Relaxed structures from a DFT study of the reaction SiH2Cl2(g) → SiHCl2* + H* (dissociative adsorption) at the two atoms of one dimer (bare Si and bare Si) on clean Si0.75Ge0.25(001)-2×1, strained to the lattice of Si (−1.0%)

They can include metastable forms and reference structures, such as a clean host or a free molecule. Learned potentials proposed many of the starting structures, and made any amorphous part.

A slab (Cl2Ge27H34Si86), relaxed in r2SCAN+rVV10 with the first 64 atoms held:
149
Lattice="15.3748 0 0 0 15.3748 0 0 0 25" pbc="T T F"
H 1.922 0.796 6.033
H 5.766 0.796 6.033
H 9.609 0.796 6.033
H 13.453 0.758 6
H 1.922 3.047 6.033
H 5.766 3.047 6.033
H 9.609 3.047 6.033
H 13.453 3.085 6
H 1.922 4.64 6.033
H 5.766 4.64 6.033
H 9.609 4.602 6
H 13.453 4.602 6
H 1.922 6.891 6.033
H 5.766 6.891 6.033
H 9.609 6.929 6
H 13.453 6.929 6
H 1.922 8.446 6
H 5.766 8.483 6.033
H 9.609 8.483 6.033
H 13.453 8.483 6.033
H 5.766 10.735 6.033
H 9.609 10.735 6.033
H 13.453 10.735 6.033
H 1.922 10.773 6
H 1.922 12.327 6.033
H 5.766 12.327 6.033
H 9.609 12.327 6.033
H 13.453 12.327 6.033
H 1.922 14.579 6.033
H 5.766 14.579 6.033
H 9.609 14.579 6.033
H 13.453 14.579 6.033
Si 1.922 1.922 7.009
Si 5.766 1.922 7.009
Si 9.609 1.922 7.009
Ge 13.453 1.922 7.009
Si 1.922 5.766 7.009
Si 5.766 5.766 7.009
Ge 9.609 5.766 7.009
Ge 13.453 5.766 7.009
Ge 1.922 9.609 7.009
Si 5.766 9.609 7.009
Si 9.609 9.609 7.009
Si 13.453 9.609 7.009
Si 1.922 13.453 7.009
Si 5.766 13.453 7.009
Si 9.609 13.453 7.009
Si 13.453 13.453 7.009
Si 0 1.922 8.391
Ge 3.844 1.922 8.391
Si 7.687 1.922 8.391
Si 11.531 1.922 8.391
Ge 0 5.766 8.391
Si 3.844 5.766 8.391
Si 7.687 5.766 8.391
Si 11.531 5.766 8.391
Si 0 9.609 8.391
Si 3.844 9.609 8.391
Si 7.687 9.609 8.391
Si 11.531 9.609 8.391
Ge 0 13.453 8.391
Ge 3.844 13.453 8.391
Si 7.687 13.453 8.391
Si 11.531 13.453 8.391
Si 7.604 3.846 9.738
Si 11.56 3.843 9.739
Si 7.65 11.528 9.736
Si 11.535 11.53 9.736
Si 7.673 0.004 9.757
Ge 11.585 0 9.796
Si 15.356 0.025 9.775
Si 15.32 3.816 9.776
Si 3.84 3.867 9.771
Si 0.023 7.715 9.767
Si 3.897 7.691 9.75
Ge 7.678 7.683 9.798
Ge 11.579 7.687 9.788
Si 3.84 11.508 9.763
Si 15.346 11.505 9.766
Ge 3.907 15.373 9.839
Ge 9.574 3.84 11.046
Si 1.965 7.697 11.047
Si 9.588 11.52 11.015
Si 1.908 0.012 11.078
Si 9.596 0.003 11.078
Si 1.887 3.839 11.056
Si 9.642 7.683 11.131
Si 1.902 11.53 11.056
Si 13.421 3.81 11.208
Si 5.726 3.85 11.192
Si 5.758 7.689 11.221
Ge 13.43 11.526 11.231
Ge 5.745 11.552 11.226
Si 13.507 0.006 11.253
Ge 13.53 7.715 11.274
Si 5.841 15.357 11.255
Si 9.579 13.432 12.345
Si 1.909 1.925 12.401
Si 9.593 1.908 12.429
Si 1.912 5.769 12.376
Si 9.621 5.756 12.446
Si 1.926 9.613 12.399
Si 9.632 9.635 12.402
Si 1.926 13.461 12.387
Si 13.409 1.92 12.639
Si 13.498 13.469 12.646
Ge 5.733 1.935 12.653
Ge 13.473 5.717 12.694
Ge 5.734 5.764 12.657
Ge 5.787 9.584 12.698
Si 13.463 9.633 12.728
Si 5.794 13.475 12.679
Si 3.698 1.827 13.944
Si 11.421 1.823 13.93
Si 3.695 5.872 13.938
Si 3.727 9.453 13.947
Si 0.116 13.34 13.925
Si 7.815 13.32 13.92
Ge 11.429 13.54 13.885
Si 3.757 13.604 13.897
Ge 0.046 2.03 13.968
Ge 7.764 2.04 14.035
Si 0.148 5.654 13.959
Ge 7.782 5.675 14.03
Si 11.434 5.847 13.972
Si 11.429 9.51 13.951
Si 0.12 9.733 13.955
Si 7.846 9.752 13.96
Si 2.828 3.85 14.678
Si 10.571 3.837 14.738
Si 0.998 7.699 14.684
Si 8.721 7.733 14.696
Ge 2.909 11.539 14.717
Si 8.693 15.346 14.667
Si 0.983 15.356 14.697
Si 10.552 11.512 14.803
Si 10.912 0 15.395
Si 3.211 7.669 15.417
Si 10.938 7.689 15.395
Si 0.621 11.548 15.415
Ge 3.272 0.002 15.534
Si 0.629 3.874 15.46
Si 8.264 11.551 15.467
Ge 8.31 3.851 15.688
H 13.368 12.714 16.514
H 11.16 11.638 16.571
Si 12.469 11.881 17.326
Cl 13.246 10.04 17.645
Cl 11.952 12.795 19.054

A slab (Cl2Ge27H34Si86), relaxed in r2SCAN+rVV10 with the first 64 atoms held:
149
Lattice="15.3748 0 0 0 15.3748 0 0 0 25" pbc="T T F"
H 1.922 0.796 6.033
H 5.766 0.796 6.033
H 9.609 0.796 6.033
H 13.453 0.758 6
H 1.922 3.047 6.033
H 5.766 3.047 6.033
H 9.609 3.047 6.033
H 13.453 3.085 6
H 1.922 4.64 6.033
H 5.766 4.64 6.033
H 9.609 4.602 6
H 13.453 4.602 6
H 1.922 6.891 6.033
H 5.766 6.891 6.033
H 9.609 6.929 6
H 13.453 6.929 6
H 1.922 8.446 6
H 5.766 8.483 6.033
H 9.609 8.483 6.033
H 13.453 8.483 6.033
H 5.766 10.735 6.033
H 9.609 10.735 6.033
H 13.453 10.735 6.033
H 1.922 10.773 6
H 1.922 12.327 6.033
H 5.766 12.327 6.033
H 9.609 12.327 6.033
H 13.453 12.327 6.033
H 1.922 14.579 6.033
H 5.766 14.579 6.033
H 9.609 14.579 6.033
H 13.453 14.579 6.033
Si 1.922 1.922 7.009
Si 5.766 1.922 7.009
Si 9.609 1.922 7.009
Ge 13.453 1.922 7.009
Si 1.922 5.766 7.009
Si 5.766 5.766 7.009
Ge 9.609 5.766 7.009
Ge 13.453 5.766 7.009
Ge 1.922 9.609 7.009
Si 5.766 9.609 7.009
Si 9.609 9.609 7.009
Si 13.453 9.609 7.009
Si 1.922 13.453 7.009
Si 5.766 13.453 7.009
Si 9.609 13.453 7.009
Si 13.453 13.453 7.009
Si 0 1.922 8.391
Ge 3.844 1.922 8.391
Si 7.687 1.922 8.391
Si 11.531 1.922 8.391
Ge 0 5.766 8.391
Si 3.844 5.766 8.391
Si 7.687 5.766 8.391
Si 11.531 5.766 8.391
Si 0 9.609 8.391
Si 3.844 9.609 8.391
Si 7.687 9.609 8.391
Si 11.531 9.609 8.391
Ge 0 13.453 8.391
Ge 3.844 13.453 8.391
Si 7.687 13.453 8.391
Si 11.531 13.453 8.391
Si 7.603 3.848 9.739
Si 11.56 3.843 9.739
Si 3.897 7.691 9.749
Si 7.653 11.529 9.74
Si 11.537 11.531 9.736
Si 7.673 0.001 9.761
Ge 11.584 0 9.796
Si 15.357 0.025 9.775
Si 15.319 3.817 9.777
Si 3.84 3.867 9.771
Si 0.025 7.715 9.765
Ge 7.674 7.683 9.796
Ge 11.584 7.686 9.782
Si 3.84 11.509 9.764
Si 15.346 11.505 9.767
Ge 3.906 15.371 9.841
Ge 9.574 3.839 11.045
Si 1.966 7.697 11.047
Si 9.594 11.525 11.019
Si 1.907 0.009 11.08
Si 9.598 -0.001 11.081
Si 1.886 3.839 11.056
Si 9.645 7.677 11.116
Si 1.902 11.529 11.058
Si 13.419 3.812 11.209
Si 5.725 3.851 11.193
Si 5.754 7.69 11.222
Ge 13.429 11.528 11.233
Ge 5.745 11.554 11.228
Si 13.507 0.008 11.252
Ge 13.532 7.712 11.267
Si 5.839 15.355 11.261
Si 1.905 1.924 12.401
Si 9.589 1.906 12.426
Si 1.909 5.769 12.377
Si 9.625 5.757 12.44
Si 1.925 9.611 12.399
Si 9.635 9.63 12.382
Si 9.586 13.431 12.365
Si 1.92 13.459 12.391
Si 13.406 1.921 12.637
Si 13.497 13.474 12.648
Ge 5.727 1.937 12.654
Ge 13.464 5.721 12.695
Ge 5.731 5.767 12.659
Ge 5.775 9.586 12.7
Si 13.46 9.626 12.718
Si 5.783 13.472 12.69
Si 3.692 1.826 13.944
Si 11.415 1.835 13.923
Si 3.691 5.873 13.94
Si 11.432 9.486 13.946
Si 0.115 9.728 13.948
Si 7.858 9.737 13.921
Si 0.109 13.335 13.931
Si 7.809 13.331 13.93
Si 3.744 13.595 13.908
Ge 11.453 13.553 13.927
Ge 0.043 2.026 13.967
Ge 7.76 2.047 14.032
Si 0.142 5.654 13.957
Ge 7.795 5.677 14.005
Si 11.427 5.868 13.978
Si 3.717 9.458 13.959
Si 2.823 3.85 14.677
Si 10.568 3.852 14.729
Si 0.996 7.696 14.682
Ge 2.875 11.537 14.739
Si 10.533 11.501 14.684
Si 0.978 15.351 14.7
Si 8.69 15.359 14.676
Si 8.68 7.734 14.792
Si 10.906 0.029 15.406
Si 3.209 7.667 15.425
Si 10.96 7.694 15.448
Si 0.575 11.538 15.43
Si 8.309 11.532 15.414
Ge 3.265 0.002 15.536
Si 0.623 3.872 15.457
Ge 8.309 3.862 15.679
H 7.756 7.801 16.404
Si 7.961 8.277 17.844
H 9.057 9.247 17.931
Cl 6.182 9.091 18.366
Cl 8.369 6.601 18.9

A slab (Cl2Ge27H34Si86), relaxed in r2SCAN+rVV10 with the first 64 atoms held:
149
Lattice="15.3748 0 0 0 15.3748 0 0 0 25" pbc="T T F"
H 1.922 0.796 6.033
H 5.766 0.796 6.033
H 9.609 0.796 6.033
H 13.453 0.758 6
H 1.922 3.047 6.033
H 5.766 3.047 6.033
H 9.609 3.047 6.033
H 13.453 3.085 6
H 1.922 4.64 6.033
H 5.766 4.64 6.033
H 9.609 4.602 6
H 13.453 4.602 6
H 1.922 6.891 6.033
H 5.766 6.891 6.033
H 9.609 6.929 6
H 13.453 6.929 6
H 1.922 8.446 6
H 5.766 8.483 6.033
H 9.609 8.483 6.033
H 13.453 8.483 6.033
H 5.766 10.735 6.033
H 9.609 10.735 6.033
H 13.453 10.735 6.033
H 1.922 10.773 6
H 1.922 12.327 6.033
H 5.766 12.327 6.033
H 9.609 12.327 6.033
H 13.453 12.327 6.033
H 1.922 14.579 6.033
H 5.766 14.579 6.033
H 9.609 14.579 6.033
H 13.453 14.579 6.033
Si 1.922 1.922 7.009
Si 5.766 1.922 7.009
Si 9.609 1.922 7.009
Ge 13.453 1.922 7.009
Si 1.922 5.766 7.009
Si 5.766 5.766 7.009
Ge 9.609 5.766 7.009
Ge 13.453 5.766 7.009
Ge 1.922 9.609 7.009
Si 5.766 9.609 7.009
Si 9.609 9.609 7.009
Si 13.453 9.609 7.009
Si 1.922 13.453 7.009
Si 5.766 13.453 7.009
Si 9.609 13.453 7.009
Si 13.453 13.453 7.009
Si 0 1.922 8.391
Ge 3.844 1.922 8.391
Si 7.687 1.922 8.391
Si 11.531 1.922 8.391
Ge 0 5.766 8.391
Si 3.844 5.766 8.391
Si 7.687 5.766 8.391
Si 11.531 5.766 8.391
Si 0 9.609 8.391
Si 3.844 9.609 8.391
Si 7.687 9.609 8.391
Si 11.531 9.609 8.391
Ge 0 13.453 8.391
Ge 3.844 13.453 8.391
Si 7.687 13.453 8.391
Si 11.531 13.453 8.391
Si 7.603 3.848 9.739
Si 11.56 3.843 9.738
Si 7.652 11.529 9.74
Si 11.535 11.531 9.737
Si 7.673 0.001 9.76
Ge 11.585 0 9.795
Si 15.357 0.025 9.775
Si 15.32 3.817 9.777
Si 3.841 3.868 9.772
Si 0.025 7.714 9.765
Si 3.897 7.691 9.75
Ge 7.674 7.683 9.797
Ge 11.583 7.686 9.782
Si 3.84 11.509 9.764
Si 15.344 11.506 9.766
Ge 3.906 15.371 9.841
Ge 9.575 3.838 11.045
Si 1.966 7.696 11.048
Si 9.592 11.523 11.022
Si 1.907 0.01 11.08
Si 1.888 3.84 11.056
Si 9.644 7.676 11.118
Si 1.901 11.531 11.056
Si 9.598 15.372 11.079
Si 13.42 3.812 11.207
Si 5.726 3.853 11.194
Si 5.754 7.69 11.223
Ge 13.428 11.529 11.232
Ge 5.745 11.554 11.228
Si 13.507 0.007 11.252
Ge 13.532 7.713 11.266
Si 5.839 15.355 11.261
Si 1.906 1.925 12.4
Si 9.593 1.905 12.423
Si 1.911 5.768 12.379
Si 9.627 5.755 12.44
Si 1.922 9.613 12.395
Si 9.632 9.627 12.388
Si 9.586 13.431 12.365
Si 1.92 13.46 12.391
Si 13.408 1.921 12.635
Si 13.497 13.474 12.649
Ge 5.726 1.937 12.652
Ge 13.465 5.72 12.692
Ge 5.733 5.767 12.663
Ge 5.775 9.585 12.702
Si 13.458 9.628 12.717
Si 5.785 13.473 12.69
Si 3.692 1.829 13.944
Si 11.418 1.834 13.921
Si 3.694 5.874 13.945
Si 11.432 9.49 13.948
Si 0.112 9.732 13.945
Si 7.854 9.74 13.931
Si 0.109 13.334 13.931
Si 7.811 13.328 13.931
Si 3.744 13.598 13.908
Ge 11.452 13.552 13.928
Ge 0.044 2.025 13.965
Ge 7.761 2.041 14.024
Si 0.141 5.652 13.956
Ge 7.801 5.681 14.008
Si 11.431 5.871 13.976
Si 3.713 9.463 13.954
Si 2.823 3.852 14.679
Si 10.576 3.852 14.723
Si 0.988 7.697 14.677
Ge 2.872 11.541 14.735
Si 10.526 11.502 14.687
Si 0.978 15.35 14.699
Si 8.692 15.355 14.676
Si 8.687 7.74 14.798
Si 10.909 0.03 15.407
Si 3.198 7.674 15.416
Si 10.97 7.697 15.448
Si 0.574 11.538 15.432
Si 8.305 11.533 15.423
Ge 3.266 0.005 15.535
Si 0.621 3.871 15.457
Ge 8.317 3.849 15.667
H 7.811 7.938 16.432
H 8.939 6.228 17.809
Si 7.877 7.24 17.793
Cl 6.048 6.408 18.036
Cl 8.239 8.712 19.131
